Relaxed crystal structures

Pb15HgO16 (Cm), relaxed in HSE06+D3:
{"group": "Cm", "cell": {"a": 15.441, "b": 9.276, "c": 11.026, "beta": 131.53}, "sites": [["Pb", "2a", 0, 0, 0], ["Pb", "2a", 0.0004, 0, 0.4942], ["Pb", "2a", 0.2333, 0, 0.9607], ["Pb", "2a", 0.2376, 0, 0.472], ["Pb", "2a", 0.4941, 0, 0.4963], ["Pb", "2a", 0.4992, 0, 0.9857], ["Pb", "2a", 0.7308, 0, 0.9612], ["Pb", "4b", 0.0009, 0.2566, 0.2581], ["Pb", "4b", 0.2321, 0.2548, 0.7218], ["Pb", "4b", 0.2358, 0.2546, 0.2246], ["Pb", "4b", 0.4977, 0.2553, 0.754], ["Hg", "2a", 0.7174, 0, 0.4344], ["O", "2a", 0.0475, 0, 0.8453], ["O", "2a", 0.0547, 0, 0.3512], ["O", "2a", 0.1819, 0, 0.2295], ["O", "2a", 0.1833, 0, 0.7185], ["O", "2a", 0.5223, 0, 0.3247], ["O", "2a", 0.5421, 0, 0.8296], ["O", "2a", 0.682, 0, 0.7146], ["O", "2a", 0.6862, 0, 0.1881], ["O", "4b", 0.0473, 0.2515, 0.498], ["O", "4b", 0.0512, 0.2479, 0.0017], ["O", "4b", 0.183, 0.2504, 0.8732], ["O", "4b", 0.1961, 0.2738, 0.3929]]}

Pb16O15Te (Cm), relaxed in HSE06+D3:
{"group": "Cm", "cell": {"a": 15.3, "b": 9.484, "c": 11.38, "beta": 129.13}, "sites": [["Pb", "2a", 0, 0, 0], ["Pb", "2a", 0.0037, 0, 0.4664], ["Pb", "2a", 0.2215, 0, 0.9414], ["Pb", "2a", 0.2341, 0, 0.4433], ["Pb", "2a", 0.4883, 0, 0.9847], ["Pb", "2a", 0.5096, 0, 0.4742], ["Pb", "2a", 0.7133, 0, 0.3971], ["Pb", "2a", 0.7582, 0, 0.9815], ["Pb", "4b", 0.0005, 0.2444, 0.2253], ["Pb", "4b", 0.0155, 0.3085, 0.7286], ["Pb", "4b", 0.2229, 0.2528, 0.1698], ["Pb", "4b", 0.2304, 0.26, 0.6615], ["O", "2a", 0.0572, 0, 0.2402], ["O", "2a", 0.1825, 0, 0.0993], ["O", "2a", 0.1869, 0, 0.5945], ["O", "2a", 0.522, 0, 0.2088], ["O", "2a", 0.6122, 0, 0.7387], ["O", "2a", 0.6686, 0, 0.0788], ["O", "2a", 0.6829, 0, 0.5626], ["O", "4b", 0.0432, 0.2525, 0.0707], ["O", "4b", 0.051, 0.252, 0.5656], ["O", "4b", 0.1808, 0.2487, 0.4283], ["O", "4b", 0.1865, 0.2557, 0.9434], ["Te", "2a", 0.9705, 0, 0.6967]]}

Pb15ZnO16 (Cm), relaxed in HSE06+D3:
{"group": "Cm", "cell": {"a": 15.584, "b": 9.26, "c": 10.981, "beta": 132.08}, "sites": [["Pb", "2a", 0, 0, 0], ["Pb", "2a", 0.0003, 0, 0.4983], ["Pb", "2a", 0.2347, 0, 0.9683], ["Pb", "2a", 0.2369, 0, 0.4773], ["Pb", "2a", 0.4939, 0, 0.9808], ["Pb", "2a", 0.4961, 0, 0.4972], ["Pb", "2a", 0.7317, 0, 0.9672], ["Pb", "4b", 0.0005, 0.2511, 0.259], ["Pb", "4b", 0.2327, 0.2548, 0.7256], ["Pb", "4b", 0.2348, 0.2563, 0.2362], ["Pb", "4b", 0.4987, 0.2552, 0.7554], ["Zn", "2a", 0.6791, 0, 0.3858], ["O", "2a", 0.0486, 0, 0.8477], ["O", "2a", 0.0543, 0, 0.3538], ["O", "2a", 0.182, 0, 0.2338], ["O", "2a", 0.184, 0, 0.7235], ["O", "2a", 0.532, 0, 0.3324], ["O", "2a", 0.5446, 0, 0.8353], ["O", "2a", 0.6796, 0, 0.2066], ["O", "2a", 0.6834, 0, 0.7215], ["O", "4b", 0.047, 0.2511, 0.5006], ["O", "4b", 0.0505, 0.2493, 0.0035], ["O", "4b", 0.1837, 0.2504, 0.8777], ["O", "4b", 0.1908, 0.2783, 0.3946]]}

Pb16O15Se (Cm), relaxed in r2SCAN+rVV10:
{"group": "Cm", "cell": {"a": 15.73, "b": 9.558, "c": 11.286, "beta": 130.19}, "sites": [["Pb", "2a", 0, 0, 0], ["Pb", "2a", 0.0004, 0, 0.472], ["Pb", "2a", 0.2238, 0, 0.9563], ["Pb", "2a", 0.2304, 0, 0.453], ["Pb", "2a", 0.4957, 0, 0.9949], ["Pb", "2a", 0.5116, 0, 0.4829], ["Pb", "2a", 0.7234, 0, 0.4307], ["Pb", "2a", 0.7508, 0, 0.9835], ["Pb", "4b", 0.0025, 0.2474, 0.2314], ["Pb", "4b", 0.0085, 0.2968, 0.7313], ["Pb", "4b", 0.2247, 0.2519, 0.185], ["Pb", "4b", 0.2278, 0.2529, 0.6806], ["O", "2a", 0.0535, 0, 0.2441], ["O", "2a", 0.1818, 0, 0.1118], ["O", "2a", 0.183, 0, 0.6054], ["O", "2a", 0.5368, 0, 0.2266], ["O", "2a", 0.593, 0, 0.7407], ["O", "2a", 0.6741, 0, 0.0971], ["O", "2a", 0.6879, 0, 0.5915], ["O", "4b", 0.0465, 0.2514, 0.0776], ["O", "4b", 0.0487, 0.2506, 0.5711], ["O", "4b", 0.1811, 0.2489, 0.4441], ["O", "4b", 0.1834, 0.2554, 0.9517], ["Se", "2a", 0.9942, 0, 0.7144]]}

Pb16O15S (Cm), relaxed in HSE06+D3:
{"group": "Cm", "cell": {"a": 15.412, "b": 9.504, "c": 11.075, "beta": 130.97}, "sites": [["Pb", "2a", 0, 0, 0], ["Pb", "2a", 0.0017, 0, 0.4939], ["Pb", "2a", 0.2343, 0, 0.4635], ["Pb", "2a", 0.237, 0, 0.986], ["Pb", "2a", 0.4848, 0, 0.4792], ["Pb", "2a", 0.5045, 0, 0.0152], ["Pb", "2a", 0.7271, 0, 0.9766], ["Pb", "2a", 0.7379, 0, 0.4658], ["Pb", "4b", 0.0037, 0.251, 0.7693], ["Pb", "4b", 0.0037, 0.2521, 0.2661], ["Pb", "4b", 0.2311, 0.2868, 0.7291], ["Pb", "4b", 0.2326, 0.2476, 0.2283], ["O", "2a", 0.0469, 0, 0.3404], ["O", "2a", 0.0497, 0, 0.8488], ["O", "2a", 0.1815, 0, 0.2161], ["O", "2a", 0.5439, 0, 0.8562], ["O", "2a", 0.554, 0, 0.3541], ["O", "2a", 0.6552, 0, 0.7206], ["O", "2a", 0.694, 0, 0.2299], ["O", "4b", 0.0482, 0.2543, 0.5044], ["O", "4b", 0.0495, 0.2492, 0.0086], ["O", "4b", 0.1876, 0.251, 0.3826], ["O", "4b", 0.1885, 0.2508, 0.889], ["S", "2a", 0.2248, 0, 0.7354]]}

Pb15SnO16 (Cm), relaxed in HSE06+D3:
{"group": "Cm", "cell": {"a": 15.515, "b": 9.304, "c": 10.946, "beta": 131.91}, "sites": [["Pb", "2a", 0, 0, 0], ["Pb", "2a", 0.0024, 0, 0.5028], ["Pb", "2a", 0.2357, 0, 0.4713], ["Pb", "2a", 0.4999, 0, 0.0009], ["Pb", "2a", 0.5038, 0, 0.5019], ["Pb", "2a", 0.7377, 0, 0.9743], ["Pb", "2a", 0.7402, 0, 0.481], ["Pb", "4b", 0.0029, 0.2515, 0.7421], ["Pb", "4b", 0.0028, 0.2532, 0.242], ["Pb", "4b", 0.2365, 0.2515, 0.2137], ["Pb", "4b", 0.238, 0.2461, 0.7168], ["Sn", "2a", 0.229, 0, 0.974], ["O", "2a", 0.0514, 0, 0.2453], ["O", "2a", 0.0578, 0, 0.7547], ["O", "2a", 0.1862, 0, 0.1188], ["O", "2a", 0.1866, 0, 0.6217], ["O", "2a", 0.553, 0, 0.7481], ["O", "2a", 0.5567, 0, 0.2508], ["O", "2a", 0.6876, 0, 0.1231], ["O", "2a", 0.6897, 0, 0.6296], ["O", "4b", 0.0513, 0.2494, 0.5907], ["O", "4b", 0.0506, 0.2501, 0.0888], ["O", "4b", 0.1885, 0.2444, 0.9688], ["O", "4b", 0.1885, 0.2504, 0.4704]]}

Pb15CdO16 (Cm), relaxed in HSE06+D3:
{"group": "Cm", "cell": {"a": 15.425, "b": 9.32, "c": 10.955, "beta": 131.63}, "sites": [["Pb", "2a", 0, 0, 0], ["Pb", "2a", 0.0006, 0, 0.5032], ["Pb", "2a", 0.2335, 0, 0.4686], ["Pb", "2a", 0.2373, 0, 0.9763], ["Pb", "2a", 0.4978, 0, 0.0025], ["Pb", "2a", 0.5006, 0, 0.4939], ["Pb", "2a", 0.7343, 0, 0.4683], ["Pb", "4b", 0.0015, 0.2524, 0.7626], ["Pb", "4b", 0.234, 0.2515, 0.2284], ["Pb", "4b", 0.2368, 0.2528, 0.7342], ["Pb", "4b", 0.4991, 0.2524, 0.2593], ["Cd", "2a", 0.7087, 0, 0.9305], ["O", "2a", 0.0459, 0, 0.3459], ["O", "2a", 0.0524, 0, 0.8534], ["O", "2a", 0.1844, 0, 0.225], ["O", "2a", 0.1837, 0, 0.732], ["O", "2a", 0.5312, 0, 0.8358], ["O", "2a", 0.5464, 0, 0.3399], ["O", "2a", 0.6864, 0, 0.2209], ["O", "2a", 0.6876, 0, 0.7085], ["O", "4b", 0.0482, 0.2502, 0.0047], ["O", "4b", 0.0516, 0.2488, 0.507], ["O", "4b", 0.1849, 0.2508, 0.3804], ["O", "4b", 0.1934, 0.2646, 0.8957]]}

CaPb15O16 (Cm), relaxed in HSE06+D3:
{"group": "Cm", "cell": {"a": 15.397, "b": 9.391, "c": 10.788, "beta": 131.57}, "sites": [["Ca", "2a", 0, 0, 0], ["Pb", "2a", 0.0212, 0, 0.5055], ["Pb", "2a", 0.2806, 0, 0.0351], ["Pb", "2a", 0.2849, 0, 0.5435], ["Pb", "2a", 0.5122, 0, 0.5111], ["Pb", "2a", 0.5191, 0, 0.0131], ["Pb", "2a", 0.7833, 0, 0.0404], ["Pb", "2a", 0.7862, 0, 0.5402], ["Pb", "4b", 0.0179, 0.2572, 0.2688], ["Pb", "4b", 0.0204, 0.2427, 0.778], ["Pb", "4b", 0.2826, 0.2538, 0.2978], ["Pb", "4b", 0.284, 0.2516, 0.7979], ["O", "2a", 0.322, 0, 0.3745], ["O", "2a", 0.3332, 0, 0.8871], ["O", "2a", 0.4657, 0, 0.2643], ["O", "2a", 0.4699, 0, 0.7681], ["O", "2a", 0.8148, 0, 0.8695], ["O", "2a", 0.8348, 0, 0.3838], ["O", "2a", 0.9705, 0, 0.7637], ["O", "2a", 0.9759, 0, 0.2526], ["O", "4b", 0.3315, 0.249, 0.0446], ["O", "4b", 0.3349, 0.25, 0.5479], ["O", "4b", 0.4684, 0.2519, 0.4215], ["O", "4b", 0.4745, 0.258, 0.9368]]}

Pb15MgO16 (Cm), relaxed in HSE06+D3:
{"group": "Cm", "cell": {"a": 15.524, "b": 9.262, "c": 10.968, "beta": 131.83}, "sites": [["Pb", "2a", 0, 0, 0], ["Pb", "2a", 0, 0, 0.4976], ["Pb", "2a", 0.2342, 0, 0.9678], ["Pb", "2a", 0.2371, 0, 0.4751], ["Pb", "2a", 0.4942, 0, 0.9816], ["Pb", "2a", 0.497, 0, 0.4966], ["Pb", "2a", 0.7328, 0, 0.9658], ["Pb", "4b", 0.0017, 0.2516, 0.2597], ["Pb", "4b", 0.2331, 0.2528, 0.725], ["Pb", "4b", 0.2346, 0.257, 0.2346], ["Pb", "4b", 0.4991, 0.2539, 0.7555], ["Mg", "2a", 0.6822, 0, 0.3894], ["O", "2a", 0.0476, 0, 0.8461], ["O", "2a", 0.0545, 0, 0.3535], ["O", "2a", 0.1822, 0, 0.2318], ["O", "2a", 0.1834, 0, 0.7227], ["O", "2a", 0.5348, 0, 0.3339], ["O", "2a", 0.5458, 0, 0.8362], ["O", "2a", 0.6786, 0, 0.2075], ["O", "2a", 0.6847, 0, 0.7197], ["O", "4b", 0.0475, 0.2505, 0.501], ["O", "4b", 0.0504, 0.2493, 0.0032], ["O", "4b", 0.1842, 0.2505, 0.8773], ["O", "4b", 0.1921, 0.2782, 0.3952]]}

Pb16O15S (P1), no spin, relaxed in HSE06+D3:
{"group": "P1", "cell": {"a": 9.323, "b": 9.284, "c": 10.861, "alpha": 124.61, "beta": 124.78, "gamma": 65.41}, "sites": [["Pb", "1a", 0, 0, 0], ["Pb", "1a", 0.9884, 0.0059, 0.4903], ["Pb", "1a", 0.2313, 0.2361, 0.4762], ["Pb", "1a", 0.2155, 0.2595, 1.0063], ["Pb", "1a", 0.4888, 0.4927, 0.4886], ["Pb", "1a", 0.4944, 0.5121, 0.0122], ["Pb", "1a", 0.7315, 0.7229, 0.9858], ["Pb", "1a", 0.7307, 0.7403, 0.4799], ["Pb", "1a", 0.7429, 0.253, 0.7677], ["Pb", "1a", 0.25, 0.7631, 0.7674], ["Pb", "1a", 0.7444, 0.2577, 0.262], ["Pb", "1a", 0.2489, 0.756, 0.2682], ["Pb", "1a", 0.9629, 0.4967, 0.7385], ["Pb", "1a", 0.5295, 0.9435, 0.7483], ["Pb", "1a", 0.9799, 0.4876, 0.2468], ["Pb", "1a", 0.4782, 0.9885, 0.2408], ["O", "1a", 0.0783, 0.0167, 0.3446], ["O", "1a", 0.0829, 0.0238, 0.8553], ["O", "1a", 0.2148, 0.1477, 0.2272], ["O", "1a", 0.5761, 0.5111, 0.8554], ["O", "1a", 0.5858, 0.5203, 0.3574], ["O", "1a", 0.6949, 0.6444, 0.7321], ["O", "1a", 0.7225, 0.6581, 0.2408], ["O", "1a", 0.8242, 0.2693, 0.5046], ["O", "1a", 0.3384, 0.7629, 0.5105], ["O", "1a", 0.8372, 0.2666, 0.0139], ["O", "1a", 0.3305, 0.7716, 0.0088], ["O", "1a", 0.9663, 0.4027, 0.393], ["O", "1a", 0.4665, 0.9008, 0.3882], ["O", "1a", 0.9541, 0.4099, 0.8916], ["O", "1a", 0.4769, 0.8993, 0.8999], ["S", "1a", 0.2446, 0.1949, 0.7506]]}

Pb16O15Te (P1), no spin, relaxed in HSE06+D3:
{"group": "P1", "cell": {"a": 9.155, "b": 9.468, "c": 11.05, "alpha": 121.83, "beta": 123.76, "gamma": 68.27}, "sites": [["Pb", "1a", 0, 0, 0], ["Pb", "1a", 0.9818, 0.0109, 0.4854], ["Pb", "1a", 0.2323, 0.2256, 0.4546], ["Pb", "1a", 0.1955, 0.2659, 0.0045], ["Pb", "1a", 0.4747, 0.4832, 0.468], ["Pb", "1a", 0.479, 0.5385, 0.0286], ["Pb", "1a", 0.7351, 0.6944, 0.9654], ["Pb", "1a", 0.7363, 0.7306, 0.4637], ["Pb", "1a", 0.7181, 0.2546, 0.7746], ["Pb", "1a", 0.2459, 0.7763, 0.7726], ["Pb", "1a", 0.7381, 0.2623, 0.2601], ["Pb", "1a", 0.2412, 0.7622, 0.2691], ["Pb", "1a", 0.9517, 0.4775, 0.7176], ["Pb", "1a", 0.5576, 0.8929, 0.7248], ["Pb", "1a", 0.9802, 0.4768, 0.234], ["Pb", "1a", 0.4827, 0.9829, 0.2305], ["O", "1a", 0.0833, 0.0103, 0.3428], ["O", "1a", 0.0902, 0.0227, 0.861], ["O", "1a", 0.2251, 0.13, 0.2159], ["O", "1a", 0.5741, 0.5016, 0.8666], ["O", "1a", 0.5993, 0.5126, 0.3592], ["O", "1a", 0.6861, 0.6087, 0.7105], ["O", "1a", 0.7367, 0.6455, 0.235], ["O", "1a", 0.827, 0.2575, 0.493], ["O", "1a", 0.3443, 0.7432, 0.4971], ["O", "1a", 0.8492, 0.2556, 0.0149], ["O", "1a", 0.3337, 0.7799, 0.0066], ["O", "1a", 0.9752, 0.385, 0.3774], ["O", "1a", 0.4763, 0.8783, 0.3673], ["O", "1a", 0.941, 0.3868, 0.8649], ["O", "1a", 0.4978, 0.8681, 0.8818], ["Te", "1a", 0.2918, 0.1912, 0.7618]]}
